Relaxed structures from a DFT study of Pb on Si's site at the single Shockley stacking fault (4,2) on (0001) in SiC (P63mc)

They can include metastable forms and reference structures, such as a clean host or a free molecule. Learned potentials proposed many of the starting structures, and made any amorphous part.

A guest at one site (C144PbSi143), relaxed in r2SCAN:
288
Lattice="9.2357 -5.3322 0 0 10.6644 0 -1.5393 -0.8887 30.214" pbc="T T T"
Si 4.617 -2.667 0.01
Si 7.696 -2.666 0.009
Si 0.001 0 0.009
Si 3.079 0 0.009
Si 6.157 0 0.01
Si 1.54 2.666 0.009
Si 4.619 2.666 0.009
Si 7.698 2.666 0.01
Si 0 5.331 0.01
Si 3.079 5.331 0.01
Si 6.158 5.332 0.01
Si 1.54 7.997 0.009
C 4.618 -2.666 1.901
C 7.697 -2.666 1.9
C 0.001 0 1.901
C 3.079 0 1.901
C 6.157 0 1.901
C 1.54 2.666 1.901
C 4.619 2.666 1.901
C 7.697 2.666 1.901
C 0 5.331 1.901
C 3.079 5.331 1.901
C 6.158 5.332 1.901
C 1.54 7.998 1.9
Si 6.158 -3.555 2.524
Si 1.54 -0.889 2.524
Si 4.618 -0.889 2.524
Si 7.697 -0.889 2.524
Si 0 1.777 2.524
Si 3.079 1.777 2.524
Si 6.158 1.777 2.524
Si 1.54 4.443 2.524
Si 4.619 4.443 2.524
Si 7.697 4.443 2.524
Si 0.001 7.109 2.524
Si 3.079 7.109 2.524
C 6.158 -3.555 4.41
C 1.54 -0.889 4.409
C 4.618 -0.889 4.41
C 7.697 -0.889 4.41
C 0 1.777 4.409
C 3.079 1.777 4.409
C 6.158 1.777 4.41
C 1.54 4.443 4.41
C 4.618 4.443 4.41
C 7.697 4.443 4.41
C 0.001 7.109 4.41
C 3.079 7.109 4.41
Si 7.697 -4.444 5.035
Si 3.079 -1.778 5.035
Si 6.158 -1.778 5.035
Si 1.54 0.888 5.034
Si 4.618 0.888 5.035
Si 7.697 0.888 5.035
Si 0.001 3.554 5.035
Si 3.079 3.554 5.035
Si 6.158 3.555 5.035
Si 1.54 6.221 5.035
Si 4.618 6.221 5.035
Si 0.001 8.887 5.035
C 7.697 -4.444 6.92
C 3.079 -1.778 6.92
C 6.158 -1.778 6.92
C 1.54 0.888 6.92
C 4.618 0.888 6.92
C 7.697 0.889 6.92
C 0.001 3.554 6.92
C 3.079 3.554 6.92
C 6.158 3.555 6.92
C 1.54 6.221 6.92
C 4.618 6.221 6.92
C 0.001 8.887 6.92
Si 4.618 -2.666 7.55
Si 7.697 -2.667 7.55
Si 3.079 0 7.55
Si 6.158 0 7.55
Si 1.54 2.666 7.55
Si 4.619 2.666 7.55
Si 7.697 2.666 7.55
Si 0.001 5.332 7.55
Si 3.079 5.332 7.55
Si 6.158 5.332 7.55
Si 1.54 7.998 7.55
Si 0.001 0 7.55
C 4.618 -2.666 9.441
C 7.697 -2.667 9.441
C 0.001 0 9.442
C 3.079 0 9.441
C 6.158 0 9.441
C 1.54 2.665 9.441
C 4.619 2.666 9.441
C 7.697 2.666 9.441
C 0.001 5.332 9.441
C 3.079 5.332 9.441
C 6.158 5.332 9.441
C 1.54 7.998 9.441
Si 7.697 -4.444 10.065
Si 3.079 -1.777 10.065
Si 6.158 -1.778 10.063
Si 1.54 0.888 10.065
Si 4.618 0.888 10.063
Si 7.697 0.889 10.063
Si 0.001 3.554 10.065
Si 3.079 3.554 10.063
Si 6.158 3.555 10.065
Si 1.54 6.221 10.063
Si 4.619 6.22 10.063
Si 0.001 8.887 10.065
C 6.159 -1.778 11.948
C 4.618 0.887 11.948
C 7.697 0.889 11.948
C 3.078 3.554 11.948
C 1.54 6.222 11.948
C 4.619 6.22 11.948
C 7.697 -4.444 11.952
C 3.079 -1.777 11.951
C 1.54 0.888 11.952
C 0.001 3.554 11.951
C 6.158 3.555 11.951
C 0.001 8.887 11.952
Si 6.157 -3.555 12.575
Si 1.539 -0.889 12.579
Si 4.62 -0.89 12.573
Si 7.697 -0.887 12.573
Si 0.001 1.776 12.579
Si 3.079 1.777 12.575
Si 6.156 1.776 12.573
Si 1.539 4.445 12.573
Si 4.617 4.442 12.573
Si 7.698 4.444 12.579
Si 0.001 7.109 12.575
Si 3.081 7.108 12.573
C 6.158 -3.555 14.462
C 1.54 -0.889 14.468
C 4.622 -0.892 14.458
C 7.697 -0.884 14.458
C 0 1.777 14.468
C 3.079 1.777 14.462
C 6.153 1.775 14.458
C 1.539 4.448 14.458
C 4.614 4.44 14.458
C 7.697 4.443 14.468
C 0 7.109 14.462
C 3.084 7.107 14.458
Si 4.62 -2.668 15.089
Si 7.696 -2.659 15.082
Si 0 -0.001 15.103
Si 3.086 -0.004 15.082
Si 6.158 -0.001 15.086
Si 1.541 2.673 15.082
Si 4.617 2.665 15.089
Si 7.69 2.661 15.082
Si 0 5.333 15.089
Si 3.079 5.332 15.086
Si 6.15 5.328 15.082
Si 1.546 7.993 15.082
C 4.618 -2.667 16.98
C 7.693 -2.651 16.961
C 0 -0.001 17.01
C 3.095 -0.006 16.961
C 6.158 -0.001 16.973
C 1.544 2.682 16.961
C 4.618 2.665 16.98
C 7.685 2.654 16.961
C 0 5.331 16.98
C 3.079 5.331 16.973
C 6.141 5.327 16.961
C 1.552 7.986 16.961
Si 7.658 -4.422 17.576
Si 3.078 -1.778 17.607
Si 6.152 -1.771 17.612
Si 1.579 0.91 17.576
Si 4.627 0.889 17.612
Si 7.693 0.88 17.612
Si 0 3.553 17.607
Si 3.084 3.561 17.612
Si 6.159 3.555 17.607
Si 1.543 6.212 17.612
Si 4.609 6.221 17.612
Si 0 8.841 17.576
C 7.485 -4.322 19.426
C 1.751 1.01 19.426
C 0 8.642 19.426
C 3.069 -1.773 19.508
C 6.13 -1.751 19.51
C 7.687 0.85 19.51
C 4.656 0.898 19.51
C 0 3.542 19.508
C 3.107 3.582 19.51
C 6.168 3.56 19.508
C 1.55 6.182 19.51
C 4.58 6.23 19.51
Si 4.609 -2.662 20.137
Si 7.659 -2.625 20.133
Si 3.134 0.01 20.133
Si 6.158 -0.001 20.142
Si 7.679 2.612 20.133
Si 1.577 2.707 20.133
Si 4.628 2.671 20.137
Si 0 5.32 20.137
Si 3.079 5.331 20.142
Si 6.102 5.343 20.133
Si 1.557 7.944 20.133
Pb 0 -0.001 20.163
C 4.617 -2.666 22.031
C 7.697 -2.669 22.032
C 3.077 -0.001 22.032
C 6.158 -0.001 22.033
C 1.539 2.663 22.032
C 4.62 2.666 22.031
C 7.698 2.667 22.032
C 0 5.33 22.031
C 3.079 5.331 22.033
C 6.159 5.332 22.032
C 1.538 7.999 22.032
C 0 -0.001 22.311
Si 6.157 -3.555 22.668
Si 1.564 -0.904 22.727
Si 4.62 -0.889 22.668
Si 7.696 -0.889 22.668
Si 0 1.804 22.727
Si 3.08 1.777 22.668
Si 6.157 1.775 22.668
Si 1.541 4.443 22.668
Si 4.617 4.443 22.668
Si 7.673 4.429 22.727
Si 0 7.108 22.668
Si 3.079 7.107 22.668
C 6.16 -3.557 24.566
C 1.56 -0.901 24.605
C 4.62 -0.89 24.563
C 7.696 -0.887 24.563
C 0 1.8 24.605
C 3.077 1.775 24.566
C 6.156 1.775 24.563
C 1.54 4.445 24.563
C 4.616 4.442 24.563
C 7.677 4.431 24.605
C 0 7.111 24.566
C 3.081 7.107 24.563
Si 4.619 -2.667 25.189
Si 7.692 -2.659 25.205
Si 0 -0.001 25.197
Si 3.088 -0.001 25.205
Si 6.158 -0.001 25.189
Si 1.544 2.673 25.205
Si 4.617 2.665 25.189
Si 7.692 2.657 25.205
Si 0 5.332 25.189
Si 3.079 5.331 25.189
Si 6.148 5.331 25.205
Si 1.544 7.99 25.205
C 4.617 -2.666 27.078
C 7.692 -2.664 27.088
C 0 -0.001 27.085
C 3.084 0.002 27.088
C 6.158 -0.001 27.078
C 1.544 2.668 27.088
C 4.62 2.666 27.078
C 7.697 2.66 27.088
C 0 5.33 27.078
C 3.079 5.331 27.078
C 6.153 5.334 27.088
C 1.54 7.992 27.088
Si 7.695 -4.443 27.709
Si 3.079 -1.778 27.708
Si 6.155 -1.777 27.708
Si 1.541 0.889 27.709
Si 4.621 0.89 27.708
Si 7.697 0.885 27.708
Si 0 3.554 27.708
Si 3.082 3.556 27.708
Si 6.157 3.554 27.708
Si 1.539 6.217 27.708
Si 4.615 6.222 27.708
Si 0 8.885 27.709
C 7.696 -4.444 29.594
C 3.079 -1.778 29.593
C 6.156 -1.777 29.594
C 1.54 0.888 29.594
C 4.62 0.889 29.594
C 7.697 0.886 29.594
C 0 3.554 29.593
C 3.081 3.555 29.594
C 6.158 3.554 29.593
C 1.54 6.218 29.594
C 4.617 6.221 29.594
C 0 8.886 29.594

A guest at one site (C144PbSi143), relaxed in r2SCAN:
288
Lattice="9.2357 -5.3322 0 0 10.6644 0 -1.5393 -0.8887 30.214" pbc="T T T"
C 3.079 -0.244 1.804
C 1.329 2.788 1.804
C 4.829 2.788 1.804
C 4.628 -2.704 1.888
C 7.659 -2.656 1.888
C 0.01 0.005 1.884
C 6.147 0.005 1.885
C 7.735 2.676 1.888
C 3.079 5.321 1.884
C -0.027 5.36 1.888
C 6.185 5.36 1.888
C 1.529 7.96 1.888
Si 6.157 -3.555 2.52
Si 1.522 -0.942 2.51
Si 4.636 -0.942 2.51
Si 7.687 -0.884 2.514
Si -0.055 1.788 2.51
Pb 3.079 1.777 2.544
Si 6.212 1.788 2.51
Si 7.706 4.449 2.514
Si 1.503 4.485 2.51
Si 4.655 4.485 2.51
Si 0 7.109 2.52
Si 3.079 7.099 2.514
C 6.157 -3.555 4.414
C 1.54 -0.887 4.41
C 4.618 -0.887 4.41
C 7.696 -0.888 4.408
C 0.002 1.777 4.41
C 6.156 1.777 4.41
C 1.541 4.442 4.41
C 4.617 4.442 4.41
C 7.698 4.444 4.408
C 0 7.109 4.414
C 3.079 7.108 4.408
C 3.079 1.777 4.693
Si 7.695 -4.445 5.042
Si 3.079 -1.778 5.039
Si 6.159 -1.778 5.042
Si 7.698 0.887 5.042
Si 0 3.555 5.039
Si 6.158 3.555 5.039
Si 1.54 6.222 5.041
Si 4.618 6.222 5.042
Si -0.001 8.886 5.042
Si 1.515 0.875 5.101
Si 4.642 0.875 5.101
Si 3.079 3.582 5.101
C 7.695 -4.446 6.932
C 3.079 -1.777 6.93
C 6.16 -1.778 6.932
C 7.698 0.886 6.932
C 0.001 3.554 6.93
C 6.156 3.554 6.93
C 1.541 6.223 6.932
C 4.617 6.223 6.932
C -0.003 8.886 6.932
C 1.519 0.877 6.975
C 4.638 0.877 6.975
C 3.079 3.578 6.975
Si 4.62 -2.664 7.563
Si 7.697 -2.669 7.563
Si -0.012 -0.007 7.584
Si 3.079 -0.004 7.578
Si 6.17 -0.007 7.584
Si 1.536 2.668 7.578
Si 4.621 2.668 7.578
Si 7.696 2.663 7.563
Si 0.003 5.332 7.563
Si 3.079 5.346 7.584
Si 6.154 5.332 7.563
Si 1.538 8 7.563
C 4.619 -2.665 9.458
C 7.697 -2.668 9.458
C -0.007 -0.005 9.471
C 3.078 -0.002 9.467
C 6.164 -0.005 9.471
C 1.538 2.666 9.467
C 4.619 2.666 9.467
C 7.695 2.664 9.458
C 0.002 5.332 9.458
C 3.078 5.34 9.471
C 6.155 5.332 9.458
C 1.538 8 9.458
Si 7.693 -4.445 10.087
Si 3.078 -1.779 10.085
Si 6.159 -1.78 10.087
Si 1.537 0.887 10.087
Si 4.62 0.887 10.087
Si 7.7 0.888 10.087
Si -0.001 3.555 10.085
Si 3.078 3.557 10.087
Si 6.158 3.555 10.085
Si 1.538 6.224 10.087
Si 4.619 6.224 10.087
Si -0.002 8.884 10.087
C 7.695 -4.443 11.972
C 3.078 -1.779 11.971
C 6.157 -1.779 11.972
C 1.538 0.888 11.972
C 4.618 0.888 11.972
C 7.698 0.889 11.972
C -0.001 3.555 11.971
C 3.078 3.555 11.972
C 6.158 3.555 11.971
C 1.538 6.222 11.972
C 4.619 6.222 11.972
C 0 8.885 11.972
Si 6.157 -3.555 12.6
Si 1.539 -0.89 12.597
Si 4.618 -0.89 12.597
Si 7.696 -0.889 12.597
Si -0.001 1.777 12.597
Si 3.078 1.777 12.597
Si 6.158 1.777 12.597
Si 1.539 4.444 12.597
Si 4.618 4.444 12.597
Si 7.696 4.443 12.597
Si 0 7.109 12.6
Si 3.078 7.109 12.597
C 6.157 -3.555 14.485
C 1.539 -0.889 14.483
C 4.618 -0.889 14.483
C 7.696 -0.889 14.484
C 0 1.777 14.483
C 3.078 1.777 14.483
C 6.157 1.777 14.483
C 1.539 4.443 14.483
C 4.618 4.443 14.483
C 7.696 4.443 14.484
C 0 7.109 14.485
C 3.078 7.109 14.484
Si 4.617 -2.666 15.109
Si 7.696 -2.666 15.109
Si 0 0 15.108
Si 3.078 0 15.108
Si 6.157 0 15.108
Si 1.539 2.666 15.108
Si 4.618 2.666 15.108
Si 7.696 2.666 15.109
Si 0 5.332 15.109
Si 3.078 5.332 15.108
Si 6.157 5.332 15.109
Si 1.539 7.998 15.109
C 4.617 -2.666 16.994
C 7.696 -2.666 16.994
C 0 0 16.993
C 3.078 0 16.993
C 6.157 0 16.993
C 1.539 2.666 16.993
C 4.617 2.666 16.993
C 7.696 2.666 16.994
C 0 5.332 16.994
C 3.078 5.332 16.994
C 6.157 5.332 16.994
C 1.539 7.998 16.994
Si 7.696 -4.444 17.624
Si 3.078 -1.777 17.624
Si 6.157 -1.778 17.624
Si 1.539 0.889 17.623
Si 4.617 0.888 17.623
Si 7.696 0.888 17.624
Si 0 3.555 17.624
Si 3.078 3.555 17.623
Si 6.157 3.554 17.624
Si 1.539 6.221 17.624
Si 4.617 6.221 17.624
Si 0 8.887 17.624
C 7.696 -4.444 19.515
C 3.078 -1.777 19.515
C 6.157 -1.778 19.514
C 1.539 0.889 19.515
C 4.617 0.888 19.514
C 7.696 0.889 19.515
C 0 3.555 19.515
C 3.078 3.555 19.514
C 6.157 3.554 19.515
C 1.539 6.221 19.514
C 4.618 6.221 19.515
C 0 8.887 19.515
Si 4.618 -2.666 20.137
Si 7.696 -2.666 20.137
Si 0 0 20.138
Si 3.078 0 20.138
Si 6.157 0 20.137
Si 1.539 2.666 20.138
Si 4.617 2.666 20.137
Si 7.696 2.666 20.137
Si 0 5.332 20.137
Si 3.078 5.332 20.137
Si 6.157 5.332 20.137
Si 1.539 7.999 20.137
C 4.618 -2.666 22.022
C 7.697 -2.667 22.022
C 0 0 22.023
C 3.078 0 22.023
C 6.157 0 22.022
C 1.539 2.666 22.023
C 4.617 2.666 22.022
C 7.696 2.666 22.022
C 0 5.332 22.022
C 3.078 5.332 22.022
C 6.157 5.332 22.022
C 1.539 7.999 22.022
Si 6.157 -3.555 22.652
Si 1.539 -0.889 22.654
Si 4.617 -0.889 22.653
Si 7.697 -0.889 22.652
Si 0 1.777 22.654
Si 3.078 1.777 22.654
Si 6.157 1.777 22.652
Si 1.539 4.443 22.653
Si 4.617 4.443 22.652
Si 7.697 4.444 22.653
Si 0 7.11 22.652
Si 3.078 7.11 22.652
C 6.158 -3.556 24.542
C 1.539 -0.888 24.546
C 4.617 -0.889 24.545
C 7.697 -0.889 24.542
C 0 1.777 24.546
C 3.078 1.777 24.546
C 6.156 1.776 24.542
C 1.539 4.443 24.545
C 4.617 4.443 24.542
C 7.697 4.444 24.545
C 0 7.111 24.542
C 3.079 7.111 24.542
Si 4.62 -2.667 25.165
Si 7.696 -2.666 25.167
Si 0.001 0 25.171
Si 3.078 0 25.171
Si 6.159 -0.001 25.165
Si 1.539 2.665 25.171
Si 4.618 2.666 25.167
Si 7.694 2.665 25.165
Si 0 5.334 25.165
Si 3.078 5.334 25.165
Si 6.155 5.331 25.165
Si 1.539 7.998 25.167
C 4.622 -2.668 27.049
C 6.161 -0.003 27.049
C 7.692 2.664 27.049
C 0.001 5.337 27.049
C 3.078 5.337 27.049
C 6.153 5.329 27.049
C 7.697 -2.666 27.053
C 0 0 27.059
C 3.079 0 27.059
C 1.539 2.666 27.059
C 4.618 2.666 27.053
C 1.539 7.998 27.053
Si 7.689 -4.447 27.673
Si 3.085 -1.782 27.673
Si 6.159 -1.778 27.681
Si 1.539 0.889 27.694
Si 4.625 0.885 27.673
Si 7.696 0.889 27.678
Si -0.001 3.563 27.673
Si 3.08 3.563 27.673
Si 6.156 3.554 27.681
Si 1.539 6.223 27.681
Si 4.618 6.221 27.678
Si -0.006 8.882 27.673
C 7.68 -4.448 29.552
C 3.091 -1.789 29.552
C 6.157 -1.778 29.572
C 1.539 0.889 29.601
C 4.634 0.884 29.552
C 7.697 0.889 29.565
C -0.004 3.571 29.552
C 3.083 3.571 29.552
C 6.157 3.555 29.572
C 1.539 6.221 29.572
C 4.618 6.221 29.565
C -0.012 8.875 29.552
Si 6.148 -3.554 30.203
Si -1.538 -0.888 30.198
Si 1.539 -0.933 30.168
Si 4.617 -0.888 30.198
Si 7.691 -0.882 30.203
Si -0.038 1.8 30.168
Si 3.117 1.8 30.168
Si 6.166 1.778 30.203
Si 1.539 4.442 30.198
Si 4.623 4.451 30.203
Si -0.003 7.101 30.203
Si 3.082 7.101 30.203

A guest at one site (C144PbSi143), relaxed in r2SCAN:
288
Lattice="9.2357 -5.3322 0 0 10.6644 0 -1.5393 -0.8887 30.214" pbc="T T T"
Si 4.632 -2.673 -0.002
Pb 0 0 0.005
Si 6.158 0 -0.002
Si 4.605 2.659 -0.002
Si 0 5.348 -0.002
Si 3.079 5.333 -0.003
C 4.622 -2.668 1.896
C 7.703 -2.664 1.895
C 3.077 -0.005 1.895
C 6.157 0 1.898
C 1.534 2.668 1.895
C 4.614 2.664 1.896
C 7.693 2.671 1.895
C 0 5.337 1.896
C 3.079 5.333 1.898
C 6.159 5.327 1.895
C 1.544 8.003 1.895
C 0 0 2.162
Si 6.162 -3.557 2.52
Si 4.621 -0.892 2.526
Si 7.698 -0.885 2.526
Si 3.075 1.775 2.52
Si 6.153 1.777 2.526
Si 1.538 4.448 2.526
Si 4.616 4.441 2.526
Si 0 7.115 2.52
Si 3.083 7.11 2.526
Si 1.563 -0.901 2.585
Si 0 1.804 2.585
Si 7.674 4.431 2.585
C 6.16 -3.556 4.413
C 4.62 -0.891 4.416
C 7.698 -0.885 4.416
C 3.076 1.776 4.413
C 6.154 1.777 4.416
C 1.538 4.447 4.416
C 4.616 4.441 4.416
C 0 7.114 4.413
C 3.083 7.11 4.416
C 1.558 -0.899 4.459
C 0 1.799 4.459
C 7.678 4.433 4.459
Si 6.161 -1.778 5.042
Si 4.616 0.887 5.042
Si 7.696 0.892 5.042
Si 3.076 3.555 5.042
Si 1.541 6.224 5.042
Si 4.62 6.219 5.042
Si 7.694 -4.441 5.059
Si 3.091 -1.784 5.063
Si 1.542 0.891 5.059
Si 6.145 3.548 5.063
Si 0 3.569 5.063
Si 0 8.884 5.059
C 7.695 -4.442 6.942
C 3.086 -1.781 6.944
C 6.159 -1.778 6.931
C 1.541 0.89 6.942
C 4.617 0.888 6.931
C 7.696 0.891 6.931
C 0 3.564 6.944
C 3.077 3.555 6.931
C 6.15 3.551 6.944
C 1.54 6.223 6.931
C 4.62 6.22 6.931
C 0 8.886 6.942
Si 4.623 -2.668 7.568
Si 7.697 -2.663 7.568
Si 0 0 7.569
Si 3.081 -0.001 7.568
Si 6.158 0 7.562
Si 1.539 2.669 7.568
Si 4.613 2.664 7.568
Si 7.694 2.666 7.568
Si 0 5.338 7.568
Si 3.079 5.333 7.562
Si 6.156 5.331 7.568
Si 1.542 7.998 7.568
C 4.621 -2.667 9.459
C 7.697 -2.665 9.459
C 0 0 9.459
C 3.08 0 9.459
C 6.158 0 9.455
C 1.54 2.668 9.459
C 4.616 2.665 9.459
C 7.696 2.666 9.459
C 0 5.336 9.459
C 3.079 5.333 9.455
C 6.157 5.332 9.459
C 1.541 7.999 9.459
Si 7.696 -4.443 10.082
Si 3.08 -1.778 10.081
Si 6.158 -1.777 10.082
Si 1.54 0.889 10.081
Si 4.618 0.888 10.082
Si 7.696 0.89 10.082
Si 0 3.557 10.081
Si 3.078 3.556 10.082
Si 6.156 3.554 10.081
Si 1.54 6.222 10.082
Si 4.618 6.221 10.082
Si 0 8.887 10.081
C 7.697 -4.443 11.967
C 3.079 -1.777 11.967
C 6.158 -1.776 11.967
C 1.54 0.889 11.967
C 4.619 0.889 11.967
C 7.696 0.889 11.967
C 0 3.556 11.967
C 3.079 3.556 11.967
C 6.157 3.555 11.967
C 1.54 6.221 11.967
C 4.618 6.221 11.967
C 0 8.887 11.967
Si 6.157 -3.554 12.593
Si 1.54 -0.888 12.593
Si 4.618 -0.888 12.593
Si 7.697 -0.888 12.593
Si 0 1.778 12.592
Si 3.079 1.778 12.593
Si 6.157 1.778 12.593
Si 1.54 4.444 12.593
Si 4.618 4.444 12.593
Si 7.697 4.444 12.593
Si 0 7.11 12.593
Si 3.079 7.11 12.593
C 6.157 -3.554 14.479
C 1.54 -0.888 14.479
C 4.618 -0.888 14.479
C 7.697 -0.888 14.479
C 0 1.778 14.479
C 3.079 1.778 14.479
C 6.158 1.778 14.479
C 1.54 4.444 14.479
C 4.618 4.444 14.479
C 7.697 4.444 14.479
C 0 7.11 14.479
C 3.079 7.11 14.479
Si 4.618 -2.666 15.104
Si 7.697 -2.666 15.104
Si 0 0 15.104
Si 3.079 0.001 15.104
Si 6.158 0.001 15.104
Si 1.54 2.667 15.104
Si 4.618 2.667 15.104
Si 7.697 2.667 15.104
Si 0 5.333 15.104
Si 3.079 5.333 15.104
Si 6.158 5.333 15.104
Si 1.54 7.999 15.104
C 4.618 -2.666 16.99
C 7.697 -2.666 16.989
C 0 0 16.99
C 3.079 0 16.989
C 6.158 0.001 16.99
C 1.54 2.667 16.989
C 4.618 2.667 16.99
C 7.697 2.667 16.99
C 0 5.333 16.99
C 3.079 5.333 16.99
C 6.158 5.333 16.99
C 1.54 7.999 16.989
Si 7.697 -4.443 17.62
Si 3.079 -1.777 17.619
Si 6.158 -1.777 17.619
Si 1.54 0.889 17.62
Si 4.618 0.889 17.619
Si 7.697 0.889 17.62
Si 0 3.555 17.619
Si 3.079 3.555 17.619
Si 6.157 3.555 17.62
Si 1.54 6.222 17.619
Si 4.618 6.221 17.62
Si 0.001 8.888 17.62
C 7.697 -4.443 19.511
C 3.079 -1.777 19.51
C 6.158 -1.777 19.51
C 1.54 0.889 19.511
C 4.618 0.889 19.51
C 7.697 0.889 19.511
C 0 3.556 19.51
C 3.079 3.555 19.51
C 6.157 3.555 19.511
C 1.54 6.222 19.51
C 4.618 6.221 19.511
C 0.001 8.887 19.511
Si 4.619 -2.665 20.133
Si 7.697 -2.665 20.134
Si 0 0 20.134
Si 3.079 0 20.133
Si 6.157 0.001 20.133
Si 1.539 2.667 20.133
Si 4.618 2.666 20.134
Si 7.697 2.667 20.134
Si 0.001 5.333 20.133
Si 3.079 5.332 20.133
Si 6.158 5.333 20.134
Si 1.54 7.999 20.134
C 4.62 -2.665 22.018
C 7.697 -2.664 22.02
C 0 0 22.02
C 3.079 -0.001 22.018
C 6.156 0.001 22.018
C 1.538 2.667 22.018
C 4.617 2.666 22.02
C 7.697 2.667 22.02
C 0.002 5.334 22.018
C 3.079 5.331 22.018
C 6.158 5.333 22.02
C 1.541 7.998 22.02
Si 6.158 -3.554 22.65
Si 1.54 -0.888 22.65
Si 7.697 -0.884 22.647
Si 0 1.778 22.65
Si 3.075 1.776 22.647
Si 6.157 1.778 22.65
Si 4.618 4.444 22.65
Si 0.001 7.11 22.65
Si 3.083 7.108 22.647
Si 4.618 -0.888 22.651
Si 1.54 4.444 22.651
Si 7.697 4.444 22.651
C 6.16 -3.554 24.541
C 1.539 -0.891 24.541
C 4.618 -0.888 24.546
C 7.697 -0.877 24.535
C -0.002 1.779 24.541
C 3.069 1.772 24.535
C 6.156 1.779 24.541
C 1.54 4.444 24.546
C 4.619 4.442 24.541
C 7.697 4.444 24.544
C 0.002 7.112 24.541
C 3.088 7.105 24.535
Si 4.622 -2.667 25.168
Si 7.697 -2.651 25.152
Si 0 0 25.167
Si 3.075 -0.002 25.168
Si 6.157 0.005 25.168
Si 1.536 2.665 25.168
Si 4.605 2.659 25.152
Si 7.697 2.667 25.167
Si 0.001 5.337 25.168
Si 3.083 5.33 25.168
Si 6.158 5.333 25.167
Si 1.552 7.991 25.152
C 7.697 -2.634 27.025
C 4.591 2.651 27.025
C 1.567 7.983 27.025
C 4.627 -2.668 27.058
C -0.002 -0.001 27.059
C 3.072 -0.006 27.058
C 6.155 0.009 27.058
C 1.531 2.664 27.058
C 7.697 2.669 27.059
C 0.003 5.342 27.058
C 3.086 5.326 27.058
C 6.16 5.331 27.059
Si 7.697 -4.4 27.645
Si 6.12 3.534 27.645
Si 0.038 8.866 27.645
Si 3.089 -1.784 27.683
Si 6.159 -1.765 27.683
Si 1.535 0.886 27.689
Si 4.607 0.884 27.683
Si 7.697 0.895 27.689
Si 3.069 3.548 27.683
Si -0.001 3.568 27.683
Si 1.551 6.216 27.683
Si 4.623 6.219 27.689
C 7.697 -4.198 29.489
C 5.945 3.433 29.489
C 0.213 8.765 29.489
C 3.118 -1.791 29.576
C 6.151 -1.736 29.576
C 1.527 0.882 29.582
C 4.586 0.863 29.576
C 7.697 0.904 29.582
C 3.04 3.541 29.576
C 0.007 3.596 29.576
C 1.572 6.195 29.576
C 4.631 6.214 29.582
Si 6.145 -3.497 30.206
Si 1.595 -0.906 30.206
Si 6.114 1.739 30.206
Si 0.012 1.835 30.206
Si 4.563 4.426 30.206
Si 0.044 7.071 30.206
